Relaxed structures from a DFT study of I on Nb's site in Nb (Im-3m)

They can include metastable forms and reference structures, such as a clean host or a free molecule. Learned potentials proposed many of the starting structures, and made any amorphous part.

A periodic cell (INb215), relaxed in r2SCAN:
216
Lattice="-9.9131 9.9131 9.9131 9.9131 -9.9131 9.9131 9.9131 9.9131 -9.9131" pbc="T T T"
Nb 8.22 8.22 -8.22
Nb 6.588 6.588 -6.588
Nb 9.913 6.603 -6.603
Nb 6.603 9.913 -6.603
Nb 4.957 4.957 -4.957
Nb 8.263 4.955 -4.955
Nb 11.563 4.955 -4.955
Nb 4.955 8.263 -4.955
Nb 8.263 8.263 -4.957
Nb 4.955 11.563 -4.955
Nb 3.325 3.325 -3.325
Nb 6.614 3.3 -3.3
Nb 9.913 3.303 -3.303
Nb 13.213 3.3 -3.3
Nb 3.3 6.614 -3.3
Nb 6.613 6.613 -3.3
Nb 9.913 6.609 -3.302
Nb 3.303 9.913 -3.303
Nb 6.609 9.913 -3.302
Nb 3.3 13.213 -3.3
Nb 1.693 1.693 -1.693
Nb 8.261 1.653 -1.653
Nb 11.565 1.653 -1.653
Nb 4.958 4.958 -1.65
Nb 8.262 4.957 -1.651
Nb 11.564 4.957 -1.651
Nb 1.653 8.261 -1.653
Nb 4.957 8.262 -1.651
Nb 8.261 8.261 -1.652
Nb 1.653 11.565 -1.653
Nb 4.957 11.564 -1.651
Nb 4.956 1.65 -1.65
Nb 14.87 1.65 -1.65
Nb 1.65 4.956 -1.65
Nb 1.65 14.87 -1.65
I 0 0 0
Nb 3.32 0 0
Nb 6.616 0 0
Nb 9.913 0 0
Nb 13.21 0 0
Nb 16.506 0 0
Nb 0 3.32 0
Nb 3.31 3.31 0
Nb 6.611 3.305 0
Nb 9.913 3.306 0
Nb 13.215 3.305 0
Nb 0 6.616 0
Nb 3.305 6.611 0
Nb 6.61 6.61 0
Nb 9.913 6.607 0
Nb 0 9.913 0
Nb 3.306 9.913 0
Nb 6.607 9.913 0
Nb 0 13.21 0
Nb 3.305 13.215 0
Nb 0 16.506 0
Nb 4.956 -1.65 1.65
Nb 14.87 -1.65 1.65
Nb 4.956 1.65 1.65
Nb 14.87 1.65 1.65
Nb -1.65 4.956 1.65
Nb 1.65 4.956 1.65
Nb -1.65 14.87 1.65
Nb 1.65 14.87 1.65
Nb 1.693 -1.693 1.693
Nb 8.261 -1.653 1.653
Nb 11.565 -1.653 1.653
Nb -1.693 1.693 1.693
Nb 1.693 1.693 1.693
Nb 8.261 1.653 1.653
Nb 11.565 1.653 1.653
Nb 4.958 4.958 1.65
Nb 8.262 4.957 1.651
Nb 11.564 4.957 1.651
Nb -1.653 8.261 1.653
Nb 1.653 8.261 1.653
Nb 4.957 8.262 1.651
Nb 8.261 8.261 1.652
Nb -1.653 11.565 1.653
Nb 1.653 11.565 1.653
Nb 4.957 11.564 1.651
Nb 3.325 -3.325 3.325
Nb 6.614 -3.3 3.3
Nb 9.913 -3.303 3.303
Nb 13.213 -3.3 3.3
Nb 0 0 3.32
Nb 3.31 0 3.31
Nb 6.611 0 3.305
Nb 9.913 0 3.306
Nb 13.215 0 3.305
Nb -3.325 3.325 3.325
Nb 0 3.31 3.31
Nb 3.325 3.325 3.325
Nb 6.614 3.3 3.3
Nb 9.913 3.303 3.303
Nb 13.213 3.3 3.3
Nb -3.3 6.614 3.3
Nb 0 6.611 3.305
Nb 3.3 6.614 3.3
Nb 6.613 6.613 3.3
Nb 9.913 6.609 3.302
Nb -3.303 9.913 3.303
Nb 0 9.913 3.306
Nb 3.303 9.913 3.303
Nb 6.609 9.913 3.302
Nb -3.3 13.213 3.3
Nb 0 13.215 3.305
Nb 3.3 13.213 3.3
Nb 4.957 -4.957 4.957
Nb 8.263 -4.955 4.955
Nb 11.563 -4.955 4.955
Nb 4.958 -1.65 4.958
Nb 8.262 -1.651 4.957
Nb 11.564 -1.651 4.957
Nb 1.65 -1.65 4.956
Nb -1.65 1.65 4.956
Nb 1.65 1.65 4.956
Nb 4.958 1.65 4.958
Nb 8.262 1.651 4.957
Nb 11.564 1.651 4.957
Nb -4.957 4.957 4.957
Nb -1.65 4.958 4.958
Nb 1.65 4.958 4.958
Nb 4.957 4.957 4.957
Nb 8.263 4.955 4.955
Nb 11.563 4.955 4.955
Nb -4.955 8.263 4.955
Nb -1.651 8.262 4.957
Nb 1.651 8.262 4.957
Nb 4.955 8.263 4.955
Nb 8.263 8.263 4.957
Nb -4.955 11.563 4.955
Nb -1.651 11.564 4.957
Nb 1.651 11.564 4.957
Nb 4.955 11.563 4.955
Nb 6.588 -6.588 6.588
Nb 9.913 -6.603 6.603
Nb 3.3 -3.3 6.614
Nb 6.613 -3.3 6.613
Nb 9.913 -3.302 6.609
Nb 0 0 6.616
Nb 3.305 0 6.611
Nb 6.61 0 6.61
Nb 9.913 0 6.607
Nb -3.3 3.3 6.614
Nb 0 3.305 6.611
Nb 3.3 3.3 6.614
Nb 6.613 3.3 6.613
Nb 9.913 3.302 6.609
Nb -6.588 6.588 6.588
Nb -3.3 6.613 6.613
Nb 0 6.61 6.61
Nb 3.3 6.613 6.613
Nb 6.588 6.588 6.588
Nb 9.913 6.603 6.603
Nb -6.603 9.913 6.603
Nb -3.302 9.913 6.609
Nb 0 9.913 6.607
Nb 3.302 9.913 6.609
Nb 6.603 9.913 6.603
Nb 8.22 -8.22 8.22
Nb -8.22 8.22 8.22
Nb 8.22 8.22 8.22
Nb 4.955 -4.955 8.263
Nb 8.263 -4.957 8.263
Nb 1.653 -1.653 8.261
Nb 4.957 -1.651 8.262
Nb 8.261 -1.652 8.261
Nb -1.653 1.653 8.261
Nb 1.653 1.653 8.261
Nb 4.957 1.651 8.262
Nb 8.261 1.652 8.261
Nb -4.955 4.955 8.263
Nb -1.651 4.957 8.262
Nb 1.651 4.957 8.262
Nb 4.955 4.955 8.263
Nb 8.263 4.957 8.263
Nb -4.957 8.263 8.263
Nb -1.652 8.261 8.261
Nb 1.652 8.261 8.261
Nb 4.957 8.263 8.263
Nb 6.603 -6.603 9.913
Nb 3.303 -3.303 9.913
Nb 6.609 -3.302 9.913
Nb 0 0 9.913
Nb 3.306 0 9.913
Nb 6.607 0 9.913
Nb -3.303 3.303 9.913
Nb 0 3.306 9.913
Nb 3.303 3.303 9.913
Nb 6.609 3.302 9.913
Nb -6.603 6.603 9.913
Nb -3.302 6.609 9.913
Nb 0 6.607 9.913
Nb 3.302 6.609 9.913
Nb 6.603 6.603 9.913
Nb 4.955 -4.955 11.563
Nb 1.653 -1.653 11.565
Nb 4.957 -1.651 11.564
Nb -1.653 1.653 11.565
Nb 1.653 1.653 11.565
Nb 4.957 1.651 11.564
Nb -4.955 4.955 11.563
Nb -1.651 4.957 11.564
Nb 1.651 4.957 11.564
Nb 4.955 4.955 11.563
Nb 3.3 -3.3 13.213
Nb 0 0 13.21
Nb 3.305 0 13.215
Nb -3.3 3.3 13.213
Nb 0 3.305 13.215
Nb 3.3 3.3 13.213
Nb 1.65 -1.65 14.87
Nb -1.65 1.65 14.87
Nb 1.65 1.65 14.87
Nb 0 0 16.506
